Relaxed surfaces of Ag2CdGeSe4 (I-4)

Miller indices refer to the conventional cell with roughly a = 6.1 Å, c = 11.5 Å. A slab's termination, or an adsorbate's site, needn't be the most stable one. Unless it was free, the lattice is the bulk crystal's, which may come from another functional.

A (101) slab (6 Ag, 3 Cd, 3 Ge and 12 Se atoms), relaxed in r2SCAN with the first 10 atoms held:
24
Lattice="6.0614 0 0 -3.0307 6.5146 0 0 0 29.6795" pbc="T T F"
Se 1.379 5.649 11.748
Ag 3.031 3.695 12.566
Se 1.398 1.732 13.4
Ag 0 6.247 13.907
Se -1.379 4.13 14.638
Ge 0 2.285 15.248
Se 4.663 0.449 15.841
Cd 3.031 4.837 16.59
Se 1.379 2.829 17.114
Ag 3.031 0.875 17.931
Se 0.941 4.517 7.753
Ag 2.928 5.916 8.239
Ag 2.726 3.094 8.914
Se 1.784 0.597 9.299
Ge 0.022 5.135 9.86
Se -1.369 3.295 10.501
Cd 0.016 1.129 11.272
Se -1.59 5.389 18.712
Ag 0.239 3.604 19.477
Se 4.854 1.405 19.776
Ge 3.127 6.05 20.611
Cd 2.772 1.977 21.225
Se 1.712 4.348 21.433
Se 1.411 0.15 22.399

A (110) slab (12 Ag, 6 Cd, 6 Ge and 24 Se atoms), relaxed in r2SCAN:
48
Lattice="8.5721 0 0 0 11.5334 0 0 0 27.2582" pbc="T T F"
Se 0.018 4.623 7.267
Se 4.628 10.317 7.308
Ag 3.116 8.563 8.108
Cd 1.353 2.847 8.308
Se 6.83 7.466 8.906
Se 6.075 1.672 9.131
Ge 8.531 5.888 9.252
Ge 4.408 11.492 9.258
Se 2.109 0.822 9.518
Se 2.194 6.785 9.537
Ag 5.011 6.104 10.014
Ag 7.876 0.171 10.07
Se 8.501 4.495 11.248
Ag 1.935 2.792 11.299
Ag 6.328 8.412 11.282
Se 4.444 10.274 11.348
Cd 2.334 8.671 11.407
Cd 6.428 2.827 11.501
Se 4.194 4.317 11.664
Se 8.565 9.961 11.797
Se 1.927 1.405 13.597
Ge 4.233 5.7 13.614
Ag 0.056 5.839 13.576
Se 6.199 7.072 13.574
Ge 0.053 11.466 13.645
Ag 4.23 0.073 13.682
Se 6.659 1.305 13.684
Se 2.359 7.172 13.661
Se 4.294 4.194 15.461
Se 0.092 10.083 15.594
Cd 6.43 8.594 15.757
Cd 1.952 2.904 15.851
Se 8.414 4.507 15.91
Ag 6.53 2.645 15.977
Ag 2.351 8.558 15.959
Se 4.357 10.262 16.01
Ag 7.847 0.337 17.244
Ag 4.982 5.938 17.188
Se 2.092 1.019 17.721
Se 2.177 6.588 17.74
Ge 4.327 0.122 18.006
Ge 8.45 5.725 18
Se 6.783 7.438 18.127
Se 6.028 1.7 18.352
Cd 2.933 8.614 18.95
Ag 1.17 2.797 19.15
Se 8.23 4.55 19.95
Se 4.268 10.39 19.991

A (101) slab (12 Ag, 6 Cd, 6 Ge and 24 Se atoms), relaxed in r2SCAN with the first 22 atoms held:
48
Lattice="6.0614 0 0 0 13.0292 0 0 0 30.4966" pbc="T T F"
Se 1.379 5.649 11.748
Se 4.41 12.163 11.748
Ag 3.031 3.695 12.566
Ag 0 10.209 12.566
Se 1.398 1.732 13.4
Se 4.429 8.247 13.4
Ag 0 6.247 13.907
Ag 3.031 12.762 13.907
Se 4.682 4.13 14.638
Se 1.651 10.644 14.638
Ge 0 2.285 15.248
Ge 3.031 8.799 15.248
Se 4.663 0.449 15.841
Se 1.632 6.963 15.841
Cd 3.031 4.837 16.59
Cd 0 11.352 16.59
Se 1.379 2.829 17.114
Se 4.41 9.343 17.114
Ag 3.031 0.875 17.931
Ag 0 7.389 17.931
Se 4.429 5.427 18.765
Se 1.398 11.941 18.765
Se 1.064 4.476 7.832
Se 4.066 10.855 7.878
Ag 0 12.228 8.362
Ag 2.886 3.351 9.041
Se 4.646 6.856 9.138
Ag 5.698 9.231 9.114
Se 1.891 0.545 9.252
Ge 0.06 5.111 9.781
Ge 3.037 11.56 9.87
Se 1.674 9.728 10.593
Se 4.783 3.268 10.653
Cd 0.07 1.062 11.105
Cd 3.114 7.524 11.114
Ag 0.208 3.614 19.308
Ag 3.273 10.194 19.372
Se 1.86 7.916 19.809
Se 4.759 1.411 19.872
Ge 3.057 5.986 20.627
Ge 6.052 12.548 20.576
Cd 2.639 2.049 21.193
Cd 5.88 7.892 21.261
Se 1.528 4.361 21.428
Se 5.003 10.549 21.365
Ag 2.903 11.655 22.018
Se 1.156 0.302 22.509
Se 4.199 6.603 22.572

A (001) slab (6 Ag, 3 Cd, 3 Ge and 12 Se atoms), relaxed in r2SCAN with the first 14 atoms held:
24
Lattice="6.0614 0 0 0 6.0614 0 0 0 31.7001" pbc="T T F"
Se 1.632 1.651 11.433
Se 4.429 4.41 11.433
Cd 3.031 0 12.967
Ag 0 3.031 12.967
Se 4.682 1.398 14.501
Se 1.379 4.663 14.501
Ge 0 0 15.85
Ag 3.031 3.031 15.85
Se 1.398 1.379 17.199
Se 4.663 4.682 17.199
Ag 3.031 0 18.733
Cd 0 3.031 18.733
Se 4.41 1.632 20.267
Se 1.651 4.429 20.267
Se 4.178 1.457 8.602
Cd 0 3.031 8.589
Se 1.883 4.605 8.602
Ag 0 0 10.015
Ge 3.031 3.031 10.09
Ge 3.031 3.031 21.654
Ag 0 0 21.86
Se 1.908 1.484 23.036
Se 4.153 4.577 23.036
Ag 0 3.031 23.184

A (103) slab (8 Ag, 4 Cd, 4 Ge and 16 Se atoms), relaxed in r2SCAN with the first 12 atoms held:
32
Lattice="6.0614 0 0 -3.0307 10.7667 0 0 0 26.965" pbc="T T F"
Ag 3.031 0.529 11.258
Se 1.379 2.63 11.523
Cd 3.031 4.633 12.07
Se 1.632 6.849 12.481
Ge 3.031 8.737 12.881
Se 1.651 10.64 13.272
Ag 0 2.074 13.693
Se 4.429 4.06 14.25
Ag 0 6.177 14.505
Se -1.651 8.278 14.77
Cd 0 10.281 15.316
Se 1.632 1.731 15.727
Se 0.996 3.503 7.569
Se 1.375 7.685 7.797
Ag 2.914 2.127 8.235
Ag 2.541 5.473 8.544
Cd 2.758 9.147 9.228
Se 4.817 0.993 9.313
Ge -0.039 3.048 9.615
Se -1.373 5.01 10.05
Ag 0.445 7.066 10.1
Se -1.503 9.042 11.079
Ge 3.055 3.574 16.127
Se 1.799 5.612 16.433
Ag 3.318 7.716 17.126
Se 1.379 9.618 17.501
Ag -0.079 1.217 17.782
Cd -0.307 5.301 17.857
Se 4.259 3.205 18.137
Ge -0.552 9.379 18.784
Se -1.333 7.253 19.301
Se 1.443 0.31 19.761
